Relaxed structures from a DFT study of these cases:
- W in place of one Si atom in the top plane of the Co/Si-terminated CoSi2(110) surface
- W in place of one Si atom 1.9 Å below the Co/Si-terminated CoSi2(110) surface
- W in place of one Si atom 3.8 Å below the Co/Si-terminated CoSi2(110) surface

They can include metastable forms, forms that only their symmetry keeps from distorting, and reference structures, such as a clean host or a free molecule. Many lattices were held, and may come from another functional. Learned potentials proposed many of the starting structures, and made any amorphous part.

A slab (24 Co, 47 Si and 1 W atoms), relaxed in rev-vdW-DF2 with the first 24 atoms held:
72
Lattice="9.2596 0 0 -3.0865 8.73 0 0 0 23" pbc="T T F"
Si 0.772 1.091 5.5
Co 3.086 1.091 5.5
Si 5.401 1.091 5.5
Co 0 3.274 5.5
Si 2.315 3.274 5.5
Si 6.945 3.274 5.5
Si -0.772 5.456 5.5
Si 3.858 5.456 5.5
Co 6.173 5.456 5.5
Si 0.772 7.639 5.5
Co 3.086 7.639 5.5
Si 5.402 7.639 5.5
Co 0 0 7.39
Si 2.315 0 7.39
Si 6.945 0 7.39
Si -0.772 2.183 7.39
Si 3.858 2.183 7.39
Co 6.173 2.183 7.39
Si 0.772 4.365 7.39
Co 3.087 4.365 7.39
Si 5.401 4.365 7.39
Si -2.315 6.548 7.39
Co 0 6.548 7.39
Si 2.315 6.548 7.39
Si 0.766 1.089 9.291
Co 3.09 1.089 9.265
Si 5.408 1.098 9.29
Co -0.004 3.27 9.309
Si 2.317 3.27 9.282
Si 6.941 3.277 9.283
Si -0.775 5.452 9.274
Si 3.856 5.458 9.284
Co 6.171 5.462 9.298
Si 0.77 7.636 9.284
Co 3.085 7.646 9.265
Si 5.4 7.644 9.296
Si 2.317 6.545 11.142
Si -0.783 8.725 11.137
Co 9.249 0.009 11.198
Si -0.733 2.213 11.244
Si 3.851 2.175 11.164
Co 6.185 2.194 11.187
Si 0.773 4.338 11.207
Co 3.088 4.36 11.167
Si 5.397 4.395 11.208
Co -0.008 6.539 11.162
Si 6.912 6.533 11.222
Si 3.85 8.728 11.16
Co 3.059 1.054 13.006
Si 2.317 3.238 13.046
Si -0.67 5.552 13.03
Co 3.072 7.625 13.006
Si 0.759 1.093 13.101
Si 5.372 1.076 13.115
Si 6.872 3.151 13.053
Co 6.177 5.424 13.149
Si 3.838 5.456 13.082
Si 0.777 7.635 13.103
Si 5.376 7.622 13.085
Co 0.03 3.326 13.195
Si 3.785 2.14 14.942
Co 2.946 4.411 14.884
Co 6.126 8.719 14.935
Co 6.102 2.182 14.993
W 7.698 4.399 15.008
Co 0.016 6.521 14.981
Si 2.309 6.658 15.016
Si -0.762 8.716 14.953
Si 3.777 8.701 14.963
Si 8.517 2.086 15.084
Si 5.165 4.367 15.11
Si 6.858 6.679 15.177

A slab (24 Co, 47 Si and 1 W atoms), relaxed in rev-vdW-DF2 with the first 24 atoms held:
72
Lattice="9.2596 0 0 -3.0865 8.73 0 0 0 23" pbc="T T F"
Si 0.772 1.091 5.5
Co 3.086 1.091 5.5
Si 5.401 1.091 5.5
Co 0 3.274 5.5
Si 2.315 3.274 5.5
Si 6.945 3.274 5.5
Si -0.772 5.456 5.5
Si 3.858 5.456 5.5
Co 6.173 5.456 5.5
Si 0.772 7.639 5.5
Co 3.086 7.639 5.5
Si 5.402 7.639 5.5
Co 0 0 7.39
Si 2.315 0 7.39
Si 6.945 0 7.39
Si -0.772 2.183 7.39
Si 3.858 2.183 7.39
Co 6.173 2.183 7.39
Si 0.772 4.365 7.39
Co 3.087 4.365 7.39
Si 5.401 4.365 7.39
Si -2.315 6.548 7.39
Co 0 6.548 7.39
Si 2.315 6.548 7.39
Si 0.774 1.093 9.291
Co 3.093 1.09 9.28
Si 5.412 1.094 9.295
Co -0.002 3.272 9.281
Si 2.316 3.27 9.284
Si 6.946 3.277 9.291
Si -0.776 5.457 9.284
Si 3.854 5.455 9.287
Co 6.17 5.462 9.28
Si 0.772 7.634 9.287
Co 3.088 7.641 9.28
Si 5.4 7.649 9.295
Co 0.001 0.018 11.195
Si -0.761 2.198 11.192
Si 3.868 2.178 11.169
Co 6.189 2.19 11.195
Si 0.766 4.358 11.171
Co 3.077 4.355 11.175
Si 5.398 4.362 11.163
Co -0.006 6.536 11.176
Si 2.311 6.541 11.169
Si 6.937 6.556 11.168
Si -0.774 8.726 11.164
Si 3.856 8.727 11.183
Co 3.084 1.085 13.015
Co 6.168 5.452 13.013
Co 3.072 7.618 13.034
Si 0.752 1.095 13.13
Si 5.41 1.088 13.106
Co 0.038 3.328 13.113
Si 2.357 3.276 13.101
Si 6.955 3.257 13.13
Si -0.784 5.497 13.101
Si 3.855 5.455 13.085
Si 0.771 7.636 13.085
Si 5.395 7.646 13.105
Si 2.28 0.059 14.943
Co 3.128 4.339 14.945
Si 5.469 4.354 14.943
Co -0.039 6.578 14.945
Co 9.206 0.002 14.967
Co 6.193 2.133 14.967
Si 3.851 2.164 14.958
Si 6.928 6.533 14.958
Si 2.32 6.555 15.01
Si 3.793 8.639 14.991
Si -0.724 2.25 15.095
W 0.763 4.352 15.052

A slab (24 Co, 47 Si and 1 W atoms), relaxed in rev-vdW-DF2 with the first 24 atoms held:
72
Lattice="9.2596 0 0 -3.0865 8.73 0 0 0 23" pbc="T T F"
Si 0.772 1.091 5.5
Co 3.086 1.091 5.5
Si 5.401 1.091 5.5
Co 0 3.274 5.5
Si 2.315 3.274 5.5
Si 6.945 3.274 5.5
Si -0.772 5.456 5.5
Si 3.858 5.456 5.5
Co 6.173 5.456 5.5
Si 0.772 7.639 5.5
Co 3.086 7.639 5.5
Si 5.402 7.639 5.5
Co 0 0 7.39
Si 2.315 0 7.39
Si 6.945 0 7.39
Si -0.772 2.183 7.39
Si 3.858 2.183 7.39
Co 6.173 2.183 7.39
Si 0.772 4.365 7.39
Co 3.087 4.365 7.39
Si 5.401 4.365 7.39
Si -2.315 6.548 7.39
Co 0 6.548 7.39
Si 2.315 6.548 7.39
Si 0.764 1.081 9.293
Co 3.083 1.093 9.286
Si 5.401 1.101 9.29
Co 0.003 3.27 9.286
Si 2.316 3.275 9.3
Si 6.947 3.27 9.288
Co 6.177 5.447 9.275
Si -0.762 5.459 9.29
Si 3.861 5.46 9.29
Si 0.768 7.639 9.288
Co 3.076 7.639 9.275
Si 5.399 7.635 9.291
Si 2.318 0.011 11.186
Si 6.936 0.001 11.161
Si -0.761 2.189 11.186
Si 3.877 2.195 11.177
Co 6.189 2.19 11.186
Si 0.778 4.387 11.177
Co 3.094 4.374 11.18
Si 5.405 4.369 11.182
Si -2.311 6.54 11.161
Co 0.002 6.565 11.186
Si 2.318 6.552 11.182
Co 6.164 8.717 11.204
Co 3.12 1.112 13.046
Co 0.009 3.312 13.045
Co 6.182 5.468 13.033
Co 3.095 7.651 13.033
Si 2.348 3.32 13.128
Si 6.943 3.283 13.125
Si 3.86 5.458 13.116
Si 0.781 7.64 13.125
Si 5.394 7.628 13.141
W 0.772 1.092 13.172
Si 5.46 1.127 13.15
Si -0.757 5.523 13.15
Si 2.406 0.048 15.04
Si 3.857 2.165 14.994
Co 6.197 2.229 15.014
Si -0.755 2.285 15.041
Si 0.757 4.357 14.995
Co 3.107 4.393 14.994
Si 5.43 4.423 14.968
Si 6.95 6.523 14.986
Co 0.036 6.585 15.014
Si 2.36 6.593 14.968
Si 3.834 8.727 14.985
Co 6.167 8.722 15.046

A slab (24 Co, 47 Si and 1 W atoms), relaxed in rev-vdW-DF2 with the first 24 atoms held:
72
Lattice="9.2596 0 0 -3.0865 8.73 0 0 0 23" pbc="T T F"
Si 0.772 1.091 5.5
Co 3.086 1.091 5.5
Si 5.401 1.091 5.5
Co 0 3.274 5.5
Si 2.315 3.274 5.5
Si 6.945 3.274 5.5
Si -0.772 5.456 5.5
Si 3.858 5.456 5.5
Co 6.173 5.456 5.5
Si 0.772 7.639 5.5
Co 3.086 7.639 5.5
Si 5.402 7.639 5.5
Co 0 0 7.39
Si 2.315 0 7.39
Si 6.945 0 7.39
Si -0.772 2.183 7.39
Si 3.858 2.183 7.39
Co 6.173 2.183 7.39
Si 0.772 4.365 7.39
Co 3.087 4.365 7.39
Si 5.401 4.365 7.39
Si -2.315 6.548 7.39
Co 0 6.548 7.39
Si 2.315 6.548 7.39
Si 0.764 1.1 9.301
Co 3.088 1.093 9.283
Si 5.407 1.1 9.3
Co -0.002 3.287 9.281
Si 2.321 3.282 9.3
Si 6.933 3.256 9.296
Si 3.845 5.44 9.296
Si -0.755 5.468 9.288
Co 6.171 5.453 9.305
Si 0.782 7.635 9.301
Co 3.1 7.641 9.281
Si 5.407 7.658 9.288
Co -0.01 0.031 11.216
Si 2.334 0.027 11.197
Si 6.93 0.004 11.188
Si -0.784 2.228 11.184
Si 3.85 2.171 11.185
Co 6.158 2.182 11.216
Si 0.78 4.353 11.188
Co 3.09 4.351 11.216
Si 5.394 4.355 11.209
Co 0.032 6.549 11.216
W -2.312 6.551 11.233
Si 2.362 6.551 11.184
Si 0.768 1.104 13.15
Co 3.093 1.101 13.064
Co -0.007 3.283 13.064
Co 6.161 5.44 13.124
Si 0.784 7.641 13.15
Co 3.097 7.636 13.064
Si 5.412 1.1 13.155
Si 6.928 3.238 13.164
Si 2.319 3.287 13.155
Si 3.829 5.429 13.164
Si -0.741 5.463 13.161
Si 5.396 7.671 13.161
Co -0.004 0.015 15.017
Si 2.331 0.024 14.978
Si -0.755 2.223 14.995
Si 3.841 2.159 14.987
Co 6.179 2.16 15.039
Si 0.738 4.331 14.997
Si 5.379 4.335 15.02
Co 3.062 4.364 15.039
Co 0.014 6.55 15.017
Si -2.304 6.565 14.978
Si 2.346 6.578 14.994
Si 3.836 8.689 14.997
